Relaxed structures from a DFT study of O on Se's site beside O on Se's site in the same plane in free-standing monolayer 2H-WSe2

They can include metastable forms and reference structures, such as a clean host or a free molecule. Learned potentials proposed many of the starting structures, and made any amorphous part.

A slab (O2Se70W36, charge +2), relaxed in r2SCAN+rVV10:
108
Lattice="19.7951 0 0 -9.8975 17.143 0 0 0 19" pbc="T T F"
Se -1.664 4.76 7.649
Se -0.016 1.895 7.654
Se 3.302 1.922 7.902
Se 16.516 1.909 7.858
Se 1.662 4.761 7.869
Se 14.839 4.777 7.916
Se -3.308 7.603 7.916
Se 0.008 7.613 7.895
Se -8.261 16.181 7.919
Se 8.262 16.184 7.916
Se 6.605 1.91 7.981
Se 9.897 1.91 8
Se 13.204 1.915 7.959
Se 4.942 4.768 7.976
Se 8.249 4.773 8.013
Se 11.553 4.763 7.993
Se 3.31 7.617 7.975
Se 6.604 7.615 8.017
Se 9.889 7.617 8.02
Se 13.186 7.626 7.983
Se -4.959 10.468 7.982
Se -1.647 10.484 7.958
Se 1.662 10.466 7.983
Se 4.95 10.469 8.013
Se 8.247 10.476 8.019
Se 11.547 10.47 8.007
Se -6.603 13.335 7.983
Se -3.294 13.329 7.982
Se 0.003 13.333 7.989
Se 3.309 13.335 7.999
Se 6.61 13.327 7.997
Se 9.891 13.318 7.984
Se -4.948 16.185 7.955
Se -1.643 16.199 7.991
Se 1.661 16.189 7.99
Se 4.954 16.19 7.962
W -1.558 2.926 9.39
W -0.006 0.135 9.497
W 1.511 2.802 9.467
W -3.19 5.628 9.495
W -0.097 5.625 9.459
W 3.272 0.028 9.58
W 6.576 0 9.642
W 13.223 0.024 9.636
W 16.536 0.041 9.578
W 4.923 2.854 9.622
W 14.918 2.866 9.574
W 3.252 5.697 9.618
W 13.227 5.72 9.637
W -4.925 8.54 9.63
W -1.646 8.538 9.582
W 1.626 8.527 9.62
W -3.302 11.412 9.64
W 0.006 11.41 9.642
W -4.948 14.291 9.641
W 8.265 14.326 9.638
W 11.524 14.304 9.631
W 9.914 0 9.659
W 8.24 2.865 9.666
W 11.567 2.856 9.653
W 6.572 5.702 9.674
W 9.916 5.706 9.679
W 4.943 8.553 9.673
W 8.245 8.578 9.69
W 11.549 8.564 9.675
W -6.596 11.437 9.66
W 3.296 11.429 9.667
W 6.595 11.431 9.68
W 9.907 11.431 9.675
W -1.651 14.291 9.652
W 1.651 14.283 9.659
W 4.973 14.3 9.653
O -0.055 1.974 10.483
O -1.611 4.692 10.482
Se 3.16 1.938 11.219
Se 16.691 2.011 11.189
Se 1.476 4.659 11.189
Se 14.977 4.756 11.238
Se -3.237 7.498 11.236
Se -0.052 7.477 11.221
Se -8.316 16.294 11.234
Se 8.312 16.315 11.243
Se 6.559 1.904 11.311
Se 9.909 1.908 11.323
Se 13.278 1.936 11.285
Se 4.879 4.74 11.307
Se 8.242 4.761 11.339
Se 11.598 4.754 11.326
Se 3.252 7.577 11.307
Se 6.585 7.604 11.348
Se 9.904 7.612 11.349
Se 13.234 7.606 11.317
Se -4.935 10.445 11.309
Se -1.648 10.423 11.285
Se 1.635 10.429 11.307
Se 4.934 10.468 11.34
Se 11.563 10.478 11.339
Se -3.303 13.323 11.31
Se -0.005 13.318 11.316
Se 3.313 13.348 11.325
Se -6.611 13.366 11.31
Se 6.624 13.37 11.324
Se 9.897 13.369 11.318
Se -5 16.215 11.287
Se -1.659 16.2 11.314
Se 1.682 16.201 11.317
Se 5.008 16.244 11.287
Se 8.251 10.491 11.351

A slab (O2Se70W36, charge +1, net moment 1 μB), relaxed in r2SCAN+rVV10:
108
Lattice="19.7951 0 0 -9.8975 17.143 0 0 0 19" pbc="T T F"
Se -0.015 1.895 7.656
Se -1.664 4.757 7.654
Se 3.301 1.919 7.901
Se 16.512 1.911 7.859
Se 1.657 4.762 7.868
Se 14.842 4.778 7.918
Se -3.311 7.603 7.919
Se 0.01 7.613 7.898
Se -8.266 16.184 7.922
Se 8.262 16.181 7.918
Se 6.6 1.911 7.982
Se 9.899 1.912 7.999
Se 13.204 1.913 7.959
Se 4.943 4.771 7.976
Se 8.248 4.77 8.011
Se 11.55 4.765 7.994
Se 3.308 7.613 7.976
Se 6.601 7.617 8.015
Se 9.891 7.618 8.018
Se 13.186 7.624 7.983
Se -4.957 10.47 7.982
Se -1.648 10.482 7.958
Se 1.659 10.468 7.981
Se 4.952 10.471 8.011
Se 8.247 10.474 8.018
Se 11.544 10.471 8.007
Se -6.604 13.333 7.983
Se -3.298 13.331 7.982
Se 0.005 13.334 7.988
Se 3.309 13.333 7.998
Se 6.607 13.329 7.995
Se 9.892 13.321 7.983
Se -4.947 16.187 7.955
Se -1.644 16.197 7.989
Se 1.659 16.192 7.99
Se 4.956 16.192 7.962
W -1.558 2.915 9.391
W -0.013 0.141 9.5
W 1.517 2.807 9.466
W -3.185 5.629 9.499
W -0.102 5.626 9.462
W 3.272 0.023 9.581
W 6.58 0.002 9.64
W 13.223 0.02 9.636
W 16.541 0.044 9.577
W 4.914 2.86 9.621
W 14.911 2.87 9.575
W 3.25 5.688 9.616
W 13.227 5.716 9.636
W -4.931 8.544 9.629
W -1.646 8.535 9.58
W 1.631 8.531 9.619
W -3.299 11.413 9.639
W 0.003 11.412 9.64
W -4.954 14.294 9.639
W 8.264 14.319 9.637
W 11.528 14.307 9.63
W 9.909 0.003 9.657
W 8.239 2.861 9.664
W 11.571 2.858 9.651
W 6.577 5.705 9.671
W 9.91 5.71 9.677
W 4.939 8.557 9.67
W 8.244 8.572 9.687
W 11.552 8.566 9.672
W -6.596 11.432 9.659
W 3.295 11.424 9.664
W 6.598 11.434 9.677
W 9.902 11.435 9.673
W -1.651 14.287 9.65
W 1.655 14.286 9.657
W 4.969 14.303 9.652
O -0.052 1.976 10.487
O -1.611 4.689 10.485
Se 3.159 1.935 11.219
Se 16.688 2.013 11.19
Se 1.473 4.659 11.19
Se 14.977 4.756 11.238
Se -3.24 7.501 11.234
Se -0.048 7.48 11.219
Se -8.318 16.295 11.233
Se 8.311 16.31 11.242
Se 6.555 1.906 11.306
Se 9.91 1.909 11.32
Se 13.277 1.933 11.284
Se 4.882 4.742 11.304
Se 8.24 4.758 11.335
Se 11.594 4.757 11.322
Se 3.252 7.574 11.303
Se 6.582 7.606 11.343
Se 9.905 7.614 11.345
Se 13.233 7.604 11.315
Se -4.934 10.447 11.307
Se -1.648 10.422 11.282
Se 1.633 10.431 11.305
Se 4.937 10.47 11.335
Se 8.25 10.488 11.346
Se 11.559 10.48 11.335
Se -3.306 13.325 11.306
Se -0.003 13.32 11.312
Se 3.312 13.345 11.321
Se -6.612 13.363 11.307
Se 6.621 13.371 11.322
Se 9.899 13.37 11.316
Se -4.998 16.217 11.285
Se -1.659 16.198 11.311
Se 1.678 16.203 11.313
Se 5.01 16.246 11.283

A slab (O2Se70W36), relaxed in r2SCAN+rVV10:
108
Lattice="19.7951 0 0 -9.8975 17.143 0 0 0 19" pbc="T T F"
Se -0.014 1.896 7.664
Se -1.663 4.753 7.665
Se 3.298 1.917 7.904
Se 16.513 1.914 7.867
Se 1.652 4.763 7.875
Se 14.847 4.778 7.922
Se -3.311 7.601 7.925
Se 0.011 7.611 7.904
Se -8.269 16.188 7.925
Se 8.262 16.182 7.923
Se 6.595 1.913 7.979
Se 9.901 1.912 7.993
Se 13.206 1.911 7.961
Se 4.943 4.771 7.975
Se 8.246 4.767 8.004
Se 11.551 4.767 7.991
Se 3.305 7.608 7.976
Se 6.597 7.618 8.008
Se 9.894 7.618 8.009
Se 13.188 7.62 7.981
Se -4.953 10.469 7.979
Se -1.649 10.478 7.955
Se 1.656 10.468 7.979
Se 4.953 10.472 8.005
Se 8.246 10.473 8.01
Se 11.544 10.474 8.001
Se -6.606 13.332 7.98
Se -3.3 13.332 7.979
Se 0.006 13.334 7.984
Se 3.308 13.332 7.994
Se 6.605 13.333 7.991
Se 9.895 13.324 7.98
Se -4.946 16.189 7.955
Se -1.646 16.195 7.984
Se 1.657 16.195 7.986
Se 4.96 16.195 7.96
W -1.556 2.91 9.401
W -0.015 0.142 9.507
W 1.521 2.809 9.471
W -3.184 5.629 9.507
W -0.105 5.627 9.471
W 3.271 0.02 9.582
W 6.584 0.005 9.636
W 13.224 0.015 9.633
W 16.54 0.045 9.579
W 4.91 2.861 9.619
W 11.572 2.861 9.647
W 14.908 2.873 9.579
W 3.25 5.685 9.617
W 13.23 5.713 9.634
W -4.935 8.545 9.628
W -1.645 8.536 9.582
W 1.634 8.535 9.619
W -3.296 11.415 9.635
W -0.002 11.413 9.636
W -4.958 14.295 9.635
W -1.65 14.285 9.645
W 4.965 14.305 9.647
W 8.264 14.313 9.634
W 11.531 14.31 9.628
W 9.904 0.004 9.651
W 8.241 2.857 9.657
W 6.581 5.708 9.664
W 9.906 5.712 9.669
W 4.935 8.558 9.664
W 8.245 8.569 9.677
W 11.553 8.568 9.665
W -6.595 11.429 9.653
W 3.296 11.421 9.658
W 6.6 11.436 9.669
W 9.898 11.435 9.665
W 1.657 14.288 9.651
O -0.046 1.975 10.494
O -1.612 4.686 10.493
Se 3.162 1.932 11.22
Se 16.682 2.012 11.195
Se 1.476 4.66 11.195
Se 14.974 4.757 11.242
Se -3.244 7.507 11.234
Se -0.045 7.486 11.221
Se -8.317 16.294 11.235
Se 8.308 16.303 11.242
Se 6.556 1.908 11.3
Se 9.911 1.909 11.313
Se 13.272 1.929 11.281
Se 4.888 4.745 11.3
Se 8.24 4.756 11.326
Se 11.588 4.759 11.315
Se 3.255 7.574 11.299
Se 6.582 7.609 11.334
Se 9.905 7.615 11.336
Se 13.228 7.604 11.31
Se -1.649 10.425 11.28
Se 1.632 10.437 11.3
Se -4.933 10.45 11.303
Se 4.94 10.471 11.327
Se 8.249 10.484 11.335
Se 11.556 10.481 11.326
Se -3.307 13.328 11.3
Se 0 13.322 11.306
Se 3.31 13.342 11.313
Se -6.612 13.359 11.302
Se 6.617 13.37 11.315
Se 9.901 13.367 11.311
Se -4.992 16.216 11.281
Se -1.659 16.195 11.305
Se 1.673 16.204 11.306
Se 5.008 16.243 11.282

A slab (O2Se70W36), relaxed in HSE06:
108
Lattice="19.7233 0 0 -9.8616 17.0809 0 0 0 19" pbc="T T F"
Se -0.015 1.889 7.668
Se -1.657 4.735 7.668
Se 3.288 1.908 7.903
Se 16.451 1.905 7.865
Se 1.647 4.746 7.872
Se 14.791 4.761 7.921
Se -3.3 7.574 7.925
Se 0.01 7.586 7.902
Se -8.24 16.129 7.925
Se 8.231 16.121 7.922
Se 6.573 1.906 7.98
Se 9.864 1.905 7.997
Se 13.154 1.903 7.961
Se 4.927 4.755 7.974
Se 8.216 4.75 8.008
Se 11.507 4.75 7.993
Se 3.294 7.583 7.975
Se 6.574 7.591 8.011
Se 9.856 7.591 8.014
Se 13.137 7.594 7.982
Se -4.937 10.432 7.982
Se -1.644 10.443 7.957
Se 1.65 10.433 7.981
Se 4.935 10.434 8.008
Se 8.215 10.434 8.014
Se 11.5 10.435 8.004
Se -6.583 13.282 7.982
Se -3.288 13.284 7.982
Se 0.005 13.287 7.988
Se 3.295 13.283 7.998
Se 6.58 13.283 7.995
Se 9.858 13.273 7.982
Se -4.927 16.129 7.956
Se -1.64 16.136 7.988
Se 1.649 16.135 7.99
Se 4.938 16.134 7.961
W -1.553 2.898 9.398
W -0.017 0.139 9.503
W 1.519 2.8 9.466
W -3.174 5.609 9.503
W -0.102 5.608 9.467
W 3.26 0.019 9.578
W 6.56 0.004 9.635
W 13.175 0.015 9.631
W 16.478 0.042 9.575
W 4.892 2.852 9.615
W 11.529 2.85 9.645
W 14.851 2.862 9.574
W 3.239 5.665 9.611
W 13.181 5.693 9.631
W -1.641 8.506 9.578
W 1.629 8.505 9.615
W 14.804 8.513 9.625
W -3.285 11.374 9.634
W -0.003 11.372 9.635
W -4.941 14.242 9.634
W -1.645 14.233 9.645
W 4.946 14.252 9.646
W 8.234 14.261 9.632
W 11.488 14.257 9.625
W 9.867 0.005 9.651
W 8.21 2.847 9.656
W 6.556 5.688 9.662
W 9.869 5.691 9.668
W 4.917 8.528 9.662
W 8.214 8.538 9.678
W 11.51 8.537 9.665
W -6.573 11.388 9.652
W 3.284 11.38 9.657
W 6.575 11.394 9.669
W 9.861 11.393 9.665
W 1.65 14.236 9.651
O -0.047 1.968 10.481
O -1.605 4.669 10.481
Se 3.152 1.925 11.212
Se 16.615 2.001 11.186
Se 1.476 4.647 11.185
Se 14.918 4.739 11.234
Se -3.233 7.48 11.226
Se -0.044 7.461 11.212
Se -8.287 16.234 11.226
Se 8.276 16.243 11.234
Se 6.53 1.902 11.294
Se 9.874 1.903 11.309
Se 13.224 1.923 11.275
Se 4.869 4.728 11.291
Se 8.209 4.739 11.322
Se 11.547 4.742 11.309
Se 3.242 7.546 11.291
Se 6.556 7.581 11.329
Se 9.869 7.587 11.332
Se 13.18 7.576 11.304
Se -4.916 10.411 11.296
Se -1.644 10.386 11.274
Se 1.625 10.397 11.294
Se 4.921 10.433 11.323
Se 8.218 10.447 11.332
Se 11.514 10.443 11.322
Se -6.59 13.311 11.296
Se -3.297 13.279 11.295
Se -0.001 13.273 11.302
Se 3.298 13.293 11.309
Se 6.593 13.322 11.31
Se 9.864 13.319 11.305
Se -1.655 16.137 11.301
Se 1.667 16.146 11.302
Se -4.975 16.157 11.275
Se 4.99 16.184 11.276

A slab (O2Se70W36, charge -1, net moment 1 μB), relaxed in r2SCAN+rVV10:
108
Lattice="19.7951 0 0 -9.8975 17.143 0 0 0 19" pbc="T T F"
Se -0.011 1.895 7.665
Se -1.66 4.754 7.664
Se 3.303 1.916 7.909
Se 16.515 1.914 7.872
Se 1.658 4.764 7.879
Se 14.847 4.777 7.931
Se -3.31 7.601 7.932
Se 0.014 7.612 7.909
Se -8.267 16.188 7.932
Se 8.263 16.18 7.931
Se 6.599 1.912 7.983
Se 9.904 1.911 7.998
Se 13.209 1.91 7.967
Se 4.946 4.771 7.978
Se 8.249 4.766 8.011
Se 11.553 4.766 7.995
Se 3.307 7.609 7.981
Se 6.6 7.619 8.013
Se 9.896 7.618 8.014
Se 13.19 7.621 7.986
Se -4.951 10.47 7.985
Se -1.647 10.477 7.963
Se 1.658 10.47 7.984
Se 4.954 10.472 8.011
Se 8.248 10.473 8.015
Se 11.546 10.475 8.007
Se -6.604 13.332 7.987
Se -3.297 13.332 7.986
Se 0.007 13.334 7.989
Se 3.309 13.332 7.999
Se 6.606 13.333 7.996
Se 9.897 13.324 7.988
Se -4.945 16.189 7.962
Se -1.644 16.193 7.989
Se 1.66 16.195 7.993
Se 4.961 16.195 7.968
W -1.551 2.913 9.399
W -0.012 0.146 9.509
W 1.523 2.807 9.471
W -3.176 5.627 9.508
W -0.104 5.626 9.471
W 3.271 0.02 9.585
W 6.588 0.004 9.639
W 13.227 0.015 9.637
W 16.54 0.047 9.584
W 4.917 2.862 9.621
W 14.912 2.868 9.583
W 3.255 5.685 9.618
W 13.226 5.714 9.637
W -4.935 8.548 9.632
W -1.643 8.533 9.585
W 1.637 8.538 9.622
W -3.296 11.416 9.639
W 0.001 11.414 9.639
W -8.261 14.309 9.633
W -4.955 14.293 9.639
W -1.647 14.285 9.648
W 8.263 14.31 9.638
W 9.903 0.003 9.654
W 8.244 2.854 9.659
W 11.573 2.861 9.65
W 6.581 5.708 9.665
W 9.91 5.711 9.671
W 4.937 8.557 9.666
W 8.248 8.57 9.679
W 11.555 8.567 9.668
W -6.592 11.429 9.657
W 3.296 11.423 9.661
W 6.603 11.438 9.672
W 9.899 11.435 9.668
W 1.657 14.286 9.654
W 4.966 14.304 9.651
O -0.044 1.975 10.492
O -1.608 4.686 10.493
Se 3.166 1.934 11.218
Se 16.689 2.015 11.195
Se 1.481 4.661 11.191
Se 14.975 4.758 11.239
Se -3.243 7.505 11.234
Se -0.041 7.484 11.22
Se -8.316 16.295 11.235
Se 8.311 16.301 11.24
Se 6.56 1.908 11.301
Se 9.913 1.908 11.314
Se 13.274 1.929 11.283
Se 4.891 4.745 11.3
Se 8.243 4.755 11.324
Se 11.589 4.759 11.316
Se 3.257 7.573 11.299
Se 6.585 7.609 11.333
Se 9.907 7.614 11.335
Se 13.229 7.603 11.311
Se -1.646 10.422 11.28
Se 1.634 10.438 11.302
Se -4.931 10.451 11.305
Se 4.941 10.471 11.326
Se 8.251 10.484 11.336
Se 11.559 10.481 11.326
Se -3.304 13.329 11.301
Se 0.001 13.322 11.307
Se 3.311 13.342 11.315
Se -6.609 13.359 11.304
Se 6.618 13.369 11.317
Se 9.902 13.367 11.312
Se -4.991 16.217 11.281
Se -1.658 16.194 11.307
Se 1.675 16.204 11.307
Se 5.01 16.242 11.283

A slab (O2Se70W36, charge -2), relaxed in r2SCAN+rVV10:
108
Lattice="19.7951 0 0 -9.8975 17.143 0 0 0 19" pbc="T T F"
Se -0.011 1.896 7.65
Se -1.664 4.76 7.649
Se 3.306 1.919 7.909
Se 16.508 1.914 7.864
Se 1.66 4.77 7.872
Se 14.838 4.782 7.928
Se -3.315 7.608 7.931
Se 0.014 7.621 7.908
Se -8.267 16.185 7.932
Se 8.26 16.177 7.93
Se 6.6 1.914 7.992
Se 9.9 1.914 8.013
Se 13.201 1.912 7.97
Se 4.947 4.775 7.989
Se 8.247 4.77 8.028
Se 11.545 4.77 8.006
Se 3.308 7.614 7.989
Se 6.6 7.622 8.033
Se 9.892 7.622 8.033
Se 13.183 7.626 7.998
Se -4.955 10.476 7.994
Se -1.649 10.485 7.969
Se 1.657 10.476 7.992
Se 4.953 10.475 8.028
Se 8.245 10.474 8.033
Se 11.543 10.476 8.024
Se -6.604 13.332 7.995
Se -3.298 13.337 7.997
Se 0.006 13.338 8
Se 3.306 13.335 8.013
Se 6.602 13.331 8.007
Se 9.895 13.322 7.999
Se -4.943 16.19 7.969
Se -1.645 16.197 8
Se 1.655 16.196 8.003
Se 4.956 16.194 7.971
W -1.552 2.916 9.381
W -0.015 0.152 9.499
W 1.518 2.812 9.458
W -3.178 5.629 9.497
W -0.107 5.626 9.458
W 3.269 0.023 9.583
W 6.588 0.009 9.646
W 13.225 0.019 9.64
W 16.537 0.05 9.578
W 4.916 2.863 9.626
W 14.907 2.872 9.577
W 3.248 5.687 9.621
W 13.223 5.714 9.642
W -1.647 8.537 9.582
W 1.636 8.543 9.625
W -4.935 8.552 9.636
W -3.298 11.418 9.645
W 0 11.418 9.646
W -8.26 14.311 9.637
W -4.959 14.295 9.646
W 8.259 14.312 9.643
W 9.901 0.004 9.664
W 8.239 2.856 9.672
W 11.573 2.864 9.658
W 6.578 5.71 9.679
W 9.908 5.715 9.686
W 4.932 8.559 9.679
W 8.248 8.574 9.697
W 11.551 8.57 9.682
W -6.592 11.434 9.667
W 3.292 11.425 9.672
W 6.602 11.441 9.687
W 9.896 11.436 9.682
W -1.647 14.29 9.657
W 1.653 14.29 9.664
W 4.966 14.308 9.658
O -0.049 1.98 10.476
O -1.611 4.685 10.475
Se 3.155 1.939 11.211
Se 16.691 2.021 11.179
Se 1.471 4.661 11.182
Se 14.979 4.76 11.231
Se -3.242 7.502 11.227
Se -0.044 7.481 11.21
Se -8.323 16.301 11.229
Se 8.31 16.31 11.233
Se 6.553 1.909 11.308
Se 9.913 1.911 11.32
Se 13.278 1.934 11.282
Se 4.882 4.745 11.303
Se 8.239 4.756 11.336
Se 11.591 4.76 11.323
Se 3.249 7.573 11.303
Se 6.58 7.611 11.345
Se 13.232 7.604 11.314
Se -1.648 10.421 11.281
Se 1.629 10.438 11.307
Se -4.93 10.452 11.31
Se 4.937 10.475 11.336
Se 11.559 10.485 11.336
Se -3.306 13.331 11.305
Se -0.001 13.323 11.315
Se 3.31 13.347 11.321
Se -6.611 13.364 11.31
Se 6.616 13.376 11.324
Se 9.9 13.374 11.316
Se -4.997 16.222 11.282
Se -1.661 16.198 11.315
Se 1.676 16.208 11.312
Se 5.012 16.25 11.282
Se 9.907 7.616 11.35
Se 8.248 10.489 11.351

A slab (O2Se70W36, charge -2, net moment 2 μB), relaxed in r2SCAN+rVV10:
108
Lattice="19.7951 0 0 -9.8975 17.143 0 0 0 19" pbc="T T F"
Se -0.012 1.896 7.649
Se -1.665 4.761 7.65
Se 3.305 1.919 7.909
Se 16.506 1.914 7.863
Se 1.659 4.771 7.871
Se 14.839 4.782 7.928
Se -3.315 7.609 7.93
Se 0.013 7.621 7.908
Se -8.267 16.185 7.931
Se 8.26 16.177 7.928
Se 6.6 1.915 7.991
Se 9.9 1.914 8.013
Se 13.2 1.913 7.97
Se 4.947 4.776 7.99
Se 8.247 4.77 8.027
Se 11.545 4.77 8.008
Se 3.308 7.615 7.989
Se 6.599 7.623 8.033
Se 9.891 7.622 8.032
Se 13.182 7.627 7.999
Se -4.955 10.476 7.994
Se -1.648 10.486 7.967
Se 1.657 10.477 7.993
Se 4.953 10.475 8.027
Se 8.244 10.473 8.034
Se 11.543 10.476 8.022
Se -6.603 13.332 7.992
Se -3.298 13.337 7.996
Se 0.006 13.338 7.999
Se 3.306 13.335 8.013
Se 6.602 13.331 8.006
Se 9.894 13.321 7.998
Se -4.941 16.19 7.966
Se -1.645 16.197 8
Se 1.655 16.196 8.002
Se 4.955 16.194 7.971
W -1.553 2.916 9.38
W -0.017 0.151 9.497
W 1.516 2.814 9.457
W -3.18 5.63 9.498
W -0.106 5.626 9.458
W 3.272 0.021 9.581
W 6.586 0.01 9.645
W 13.223 0.019 9.64
W 16.54 0.049 9.577
W 4.917 2.862 9.625
W 14.906 2.873 9.577
W 3.246 5.688 9.621
W 13.226 5.714 9.643
W -1.648 8.54 9.582
W 1.636 8.543 9.625
W -4.934 8.552 9.636
W -3.297 11.418 9.644
W -0.001 11.419 9.646
W -8.259 14.309 9.635
W -4.96 14.296 9.644
W 8.258 14.313 9.642
W 9.903 0.004 9.664
W 8.238 2.857 9.672
W 11.573 2.864 9.658
W 6.58 5.709 9.679
W 9.906 5.716 9.686
W 4.931 8.561 9.679
W 8.248 8.572 9.697
W 11.549 8.571 9.681
W -6.594 11.436 9.666
W 3.294 11.424 9.672
W 6.6 11.442 9.686
W 9.898 11.436 9.681
W -1.646 14.289 9.656
W 1.652 14.291 9.664
W 4.967 14.307 9.658
O -0.05 1.981 10.475
O -1.613 4.686 10.474
Se 3.155 1.939 11.208
Se 16.691 2.02 11.179
Se 1.47 4.66 11.183
Se 14.98 4.76 11.233
Se -3.242 7.504 11.228
Se -0.045 7.481 11.21
Se -8.322 16.301 11.225
Se 8.312 16.311 11.233
Se 6.553 1.909 11.308
Se 9.913 1.911 11.32
Se 13.278 1.934 11.282
Se 4.882 4.745 11.301
Se 8.239 4.756 11.337
Se 11.591 4.761 11.323
Se 3.249 7.574 11.303
Se 6.579 7.611 11.345
Se 13.232 7.605 11.314
Se -1.648 10.423 11.281
Se 1.629 10.438 11.306
Se -4.931 10.453 11.308
Se 4.938 10.475 11.337
Se 8.248 10.489 11.349
Se 11.559 10.485 11.336
Se -3.307 13.332 11.304
Se -0.001 13.323 11.315
Se 3.31 13.348 11.32
Se -6.611 13.365 11.309
Se 6.617 13.377 11.325
Se 9.901 13.375 11.314
Se -4.996 16.222 11.281
Se -1.661 16.198 11.313
Se 1.676 16.208 11.313
Se 5.013 16.251 11.281
Se 9.907 7.617 11.351

A slab (O2Se70W36), relaxed in rev-vdW-DF2:
108
Lattice="19.8263 0 0 -9.9132 17.1701 0 0 0 19" pbc="T T F"
Se -0.013 1.898 7.643
Se -1.667 4.763 7.643
Se 16.534 1.915 7.845
Se 3.308 1.919 7.885
Se 13.222 1.913 7.943
Se 1.658 4.773 7.855
Se 14.865 4.786 7.902
Se -3.319 7.617 7.906
Se 0.011 7.628 7.884
Se -1.652 10.498 7.939
Se -8.28 16.211 7.906
Se -4.952 16.213 7.938
Se 4.963 16.217 7.942
Se 8.273 16.204 7.903
Se 6.608 1.916 7.964
Se 9.915 1.915 7.98
Se 4.953 4.78 7.96
Se 8.259 4.775 7.993
Se 11.565 4.775 7.977
Se 3.312 7.623 7.96
Se 6.608 7.631 7.997
Se 9.907 7.631 7.999
Se 13.205 7.634 7.965
Se -4.963 10.488 7.964
Se 1.659 10.488 7.964
Se 4.961 10.488 7.993
Se 8.258 10.488 7.999
Se 11.56 10.489 7.988
Se 9.909 13.342 7.965
Se -6.617 13.351 7.964
Se -3.305 13.354 7.965
Se 0.006 13.356 7.97
Se 3.312 13.352 7.981
Se 6.613 13.351 7.977
Se -1.648 16.22 7.971
Se 1.657 16.219 7.972
W -1.561 2.914 9.395
W -0.016 0.14 9.502
W 1.526 2.814 9.466
W -3.191 5.639 9.502
W -0.104 5.638 9.466
W 3.277 0.019 9.578
W 6.594 0.005 9.637
W 13.243 0.014 9.633
W 16.563 0.043 9.574
W 4.918 2.865 9.619
W 11.588 2.865 9.648
W 14.928 2.876 9.574
W 3.255 5.694 9.616
W 13.249 5.722 9.634
W -1.649 8.552 9.578
W 1.636 8.55 9.619
W 14.882 8.56 9.627
W -3.302 11.434 9.636
W -0.003 11.432 9.637
W -4.966 14.317 9.636
W -1.653 14.308 9.647
W 4.971 14.327 9.648
W 8.275 14.335 9.634
W 11.549 14.332 9.627
W 9.919 0.004 9.654
W 8.253 2.861 9.661
W 6.59 5.718 9.668
W 9.92 5.721 9.673
W 4.943 8.572 9.668
W 8.257 8.583 9.683
W 11.57 8.582 9.669
W -6.607 11.448 9.655
W 3.301 11.44 9.661
W 6.609 11.454 9.674
W 9.913 11.453 9.669
W 1.658 14.311 9.654
O -0.048 1.976 10.495
O -1.617 4.694 10.495
Se 3.167 1.935 11.233
Se 16.706 2.014 11.203
Se 1.479 4.669 11.205
Se -3.25 7.519 11.246
Se -0.045 7.498 11.233
Se -8.331 16.319 11.247
Se 6.564 1.911 11.317
Se 9.927 1.913 11.332
Se 13.294 1.933 11.296
Se 4.894 4.752 11.316
Se 8.252 4.763 11.347
Se 11.607 4.767 11.333
Se 14.996 4.764 11.254
Se 3.258 7.586 11.316
Se 13.25 7.615 11.327
Se -1.652 10.44 11.296
Se -4.941 10.467 11.319
Se 1.633 10.453 11.318
Se 4.946 10.488 11.348
Se 11.575 10.498 11.346
Se -3.314 13.349 11.317
Se -0.001 13.343 11.324
Se -6.624 13.381 11.319
Se 3.315 13.364 11.332
Se 6.627 13.392 11.333
Se 9.916 13.39 11.327
Se -5.002 16.243 11.297
Se -1.663 16.221 11.324
Se 1.676 16.23 11.324
Se 5.017 16.27 11.297
Se 8.32 16.328 11.253
Se 6.59 7.62 11.355
Se 9.921 7.627 11.357
Se 8.261 10.502 11.357
